Relaxed crystal structures

BaMg2Pb2 (I4/mmm), relaxed in r2SCAN:
{"group": "I4/mmm", "cell": {"a": 4.932, "c": 12.804}, "sites": [["Ba", "2a", 0, 0, 0], ["Mg", "4d", 0, 0.5, 0.25], ["Pb", "4e", 0, 0, 0.379]]}

BaCd2Pb2 (I4/mmm), relaxed in r2SCAN:
{"group": "I4/mmm", "cell": {"a": 4.937, "c": 13.008}, "sites": [["Ba", "2a", 0, 0, 0], ["Cd", "4d", 0, 0.5, 0.25], ["Pb", "4e", 0, 0, 0.3818]]}

BaCd2Pb2 (I4/mmm), relaxed in r2SCAN:
{"group": "I4/mmm", "cell": {"a": 5.072, "c": 12.256}, "sites": [["Ba", "2a", 0, 0, 0], ["Pb", "4d", 0, 0.5, 0.25], ["Cd", "4e", 0, 0, 0.3878]]}

BaCd2Pb2 (I4/mmm), relaxed in PBEsol:
{"group": "I4/mmm", "cell": {"a": 5.008, "c": 12.122}, "sites": [["Ba", "2a", 0, 0, 0], ["Pb", "4d", 0, 0.5, 0.25], ["Cd", "4e", 0, 0, 0.388]]}

BaMg3Te (P-6m2), relaxed in PBEsol:
{"group": "P-6m2", "cell": {"a": 6.102, "c": 4.973}, "sites": [["Ba", "1a", 0, 0, 0], ["Te", "1c", "1/3", "2/3", 0], ["Mg", "3k", 0.5031, 0.4969, 0.5]]}

BaCd2Sn2 (I4/mmm), relaxed in r2SCAN:
{"group": "I4/mmm", "cell": {"a": 4.91, "c": 12.227}, "sites": [["Ba", "2a", 0, 0, 0], ["Sn", "4d", 0, 0.5, 0.25], ["Cd", "4e", 0, 0, 0.3877]]}

BaCdIn2Pb (I4mm), relaxed in r2SCAN:
{"group": "I4mm", "cell": {"a": 5.034, "c": 12.253}, "sites": [["Ba", "2a", 0, 0, 0], ["In", "4b", 0, 0.5, 0.2554], ["Cd", "2a", 0, 0, 0.3729], ["Pb", "2a", 0, 0, 0.6086]]}
